Relaxed crystal structures

Ti2PTe2 (R-3m), relaxed in r2SCAN:
{"group": "R-3m", "cell": {"a": 3.65, "c": 29.875}, "sites": [["P", "3a", 0, 0, 0], ["Ti", "6c", 0, 0, 0.3777], ["Te", "6c", 0, 0, 0.2285]]}

BaTi2P2O (P4/mmm), relaxed in r2SCAN:
{"group": "P4/mmm", "cell": {"a": 4.001, "c": 7.126}, "sites": [["Ba", "1d", 0.5, 0.5, 0.5], ["Ti", "2f", 0, 0.5, 0], ["P", "2g", 0, 0, 0.2357], ["O", "1c", 0.5, 0.5, 0]]}

BaTi2P2O (P4/mmm), relaxed in PBEsol:
{"group": "P4/mmm", "cell": {"a": 3.971, "c": 6.917}, "sites": [["Ba", "1d", 0.5, 0.5, 0.5], ["Ti", "2f", 0, 0.5, 0], ["P", "2g", 0, 0, 0.2391], ["O", "1c", 0.5, 0.5, 0]]}

Ba4Ti5P2O9 (P4/mmm), relaxed in r2SCAN:
{"group": "P4/mmm", "cell": {"a": 4.014, "c": 18.671}, "sites": [["Ti", "2f", 0, 0.5, 0], ["O", "1c", 0.5, 0.5, 0], ["P", "2g", 0, 0, 0.0908], ["Ba", "2h", 0.5, 0.5, 0.1761], ["O", "4i", 0, 0.5, 0.2779], ["Ti", "2g", 0, 0, 0.2909], ["O", "2g", 0, 0, 0.3891], ["Ba", "2h", 0.5, 0.5, 0.3941], ["Ti", "1b", 0, 0, 0.5], ["O", "2e", 0, 0.5, 0.5]]}

Sr4Ti5P2O9 (P4/mmm), relaxed in r2SCAN:
{"group": "P4/mmm", "cell": {"a": 3.966, "c": 17.401}, "sites": [["Ti", "2f", 0, 0.5, 0], ["O", "1c", 0.5, 0.5, 0], ["P", "2g", 0, 0, 0.0996], ["Sr", "2h", 0.5, 0.5, 0.1756], ["O", "4i", 0, 0.5, 0.2713], ["Ti", "2g", 0, 0, 0.2794], ["O", "2g", 0, 0, 0.3859], ["Sr", "2h", 0.5, 0.5, 0.3917], ["Ti", "1b", 0, 0, 0.5], ["O", "2e", 0, 0.5, 0.5]]}

Sr4Ti5P2O9 (P4/mbm), no spin, relaxed in r2SCAN:
{"group": "P4/mbm", "cell": {"a": 5.601, "c": 17.471}, "sites": [["Ti", "4g", 0.2794, 0.7794, 0], ["O", "2a", 0, 0, 0], ["P", "4f", 0, 0.5, 0.1019], ["Sr", "4e", 0, 0, 0.1764], ["O", "8k", 0.2504, 0.7504, 0.2719], ["Ti", "4f", 0, 0.5, 0.2803], ["O", "4f", 0, 0.5, 0.3863], ["Sr", "4e", 0, 0, 0.3922], ["Ti", "2c", 0, 0.5, 0.5], ["O", "4h", 0.25, 0.75, 0.5]]}

Sr4Ti5P2O9 (P4/mbm), relaxed in r2SCAN:
{"group": "P4/mbm", "cell": {"a": 5.603, "c": 17.463}, "sites": [["Ti", "4g", 0.2783, 0.7783, 0], ["O", "2a", 0, 0, 0], ["P", "4f", 0, 0.5, 0.1018], ["Sr", "4e", 0, 0, 0.1763], ["O", "8k", 0.2503, 0.7503, 0.2718], ["Ti", "4f", 0, 0.5, 0.2802], ["O", "4f", 0, 0.5, 0.3862], ["Sr", "4e", 0, 0, 0.3922], ["Ti", "2c", 0, 0.5, 0.5], ["O", "4h", 0.25, 0.75, 0.5]]}

Sr3Ti4P2O6 (P4/mbm), relaxed in r2SCAN:
{"group": "P4/mbm", "cell": {"a": 5.638, "c": 13.429}, "sites": [["Ti", "4g", 0.2751, 0.7751, 0], ["O", "2a", 0, 0, 0], ["P", "4f", 0, 0.5, 0.1315], ["Sr", "4e", 0, 0, 0.2262], ["O", "8k", 0.251, 0.751, 0.3511], ["Ti", "4f", 0, 0.5, 0.3583], ["O", "2c", 0, 0.5, 0.5], ["Sr", "2b", 0, 0, 0.5]]}

Sr7Ti9P4O16 (P4/mmm), relaxed in r2SCAN:
{"group": "P4/mmm", "cell": {"a": 3.947, "c": 32.137}, "sites": [["Sr", "1a", 0, 0, 0], ["Sr", "2g", 0, 0, 0.2006], ["Sr", "2g", 0, 0, 0.3207], ["Sr", "2g", 0, 0, 0.4404], ["Ti", "1d", 0.5, 0.5, 0.5], ["Ti", "2h", 0.5, 0.5, 0.259], ["Ti", "2h", 0.5, 0.5, 0.3801], ["Ti", "4i", 0, 0.5, 0.1057], ["P", "2h", 0.5, 0.5, 0.0545], ["P", "2h", 0.5, 0.5, 0.1607], ["O", "2e", 0, 0.5, 0.5], ["O", "2g", 0, 0, 0.1133], ["O", "2h", 0.5, 0.5, 0.3155], ["O", "2h", 0.5, 0.5, 0.4386], ["O", "4i", 0, 0.5, 0.2531], ["O", "4i", 0, 0.5, 0.3771]]}

Sr7Ti9P4O16 (Amm2), relaxed in r2SCAN:
{"group": "Amm2", "cell": {"a": 3.954, "b": 3.956, "c": 64.882}, "sites": [["Sr", "2a", 0, 0, 0.0297], ["Sr", "2a", 0, 0, 0.9708], ["Sr", "2a", 0, 0, 0.0889], ["Sr", "2a", 0, 0, 0.9115], ["Sr", "2a", 0, 0, 0.1482], ["Sr", "2a", 0, 0, 0.8523], ["Sr", "2a", 0, 0, 0.245], ["Ti", "2b", 0.5, 0, 0.5003], ["Ti", "2b", 0.5, 0, 0.5596], ["Ti", "2b", 0.5, 0, 0.4409], ["Ti", "2b", 0.5, 0, 0.6196], ["Ti", "2b", 0.5, 0, 0.3811], ["Ti", "2b", 0.5, 0, 0.1956], ["Ti", "2b", 0.5, 0, 0.8054], ["Ti", "2a", 0, 0, 0.6956], ["Ti", "2a", 0, 0, 0.3055], ["P", "2b", 0.5, 0, 0.6688], ["P", "2b", 0.5, 0, 0.3327], ["P", "2b", 0.5, 0, 0.7223], ["P", "2b", 0.5, 0, 0.2806], ["O", "2b", 0.5, 0, 0.0003], ["O", "2a", 0, 0, 0.5003], ["O", "2b", 0.5, 0, 0.5307], ["O", "2b", 0.5, 0, 0.47], ["O", "2b", 0.5, 0, 0.0611], ["O", "2b", 0.5, 0, 0.9396], ["O", "2a", 0, 0, 0.5611], ["O", "2a", 0, 0, 0.4396], ["O", "2b", 0.5, 0, 0.5916], ["O", "2b", 0.5, 0, 0.4091], ["O", "2b", 0.5, 0, 0.1226], ["O", "2b", 0.5, 0, 0.8783], ["O", "2a", 0, 0, 0.6226], ["O", "2a", 0, 0, 0.3783], ["O", "2a", 0, 0, 0.1944], ["O", "2a", 0, 0, 0.8094]]}

Sr7Ti9P4O16 (I4mm), relaxed in r2SCAN:
{"group": "I4mm", "cell": {"a": 3.956, "c": 65.634}, "sites": [["Sr", "2a", 0, 0, 0.0467], ["Sr", "2a", 0, 0, 0.1042], ["Sr", "2a", 0, 0, 0.1619], ["Sr", "2a", 0, 0, 0.2195], ["Sr", "2a", 0, 0, 0.3137], ["Sr", "2a", 0, 0, 0.3732], ["Sr", "2a", 0, 0, 0.431], ["Ti", "4b", 0, 0.5, 0.0007], ["Ti", "4b", 0, 0.5, 0.2659], ["Ti", "2a", 0, 0, 0.5747], ["Ti", "2a", 0, 0, 0.6331], ["Ti", "2a", 0, 0, 0.6917], ["Ti", "2a", 0, 0, 0.8425], ["Ti", "2a", 0, 0, 0.9033], ["P", "2a", 0, 0, 0.4773], ["P", "2a", 0, 0, 0.5282], ["P", "2a", 0, 0, 0.7394], ["P", "2a", 0, 0, 0.7922], ["O", "2a", 0, 0, 0.0059], ["O", "2a", 0, 0, 0.2648], ["O", "2a", 0, 0, 0.603], ["O", "2a", 0, 0, 0.6635], ["O", "2a", 0, 0, 0.8696], ["O", "2a", 0, 0, 0.9304], ["O", "4b", 0, 0.5, 0.0728], ["O", "4b", 0, 0.5, 0.1333], ["O", "4b", 0, 0.5, 0.194], ["O", "4b", 0, 0.5, 0.3387], ["O", "4b", 0, 0.5, 0.4003]]}
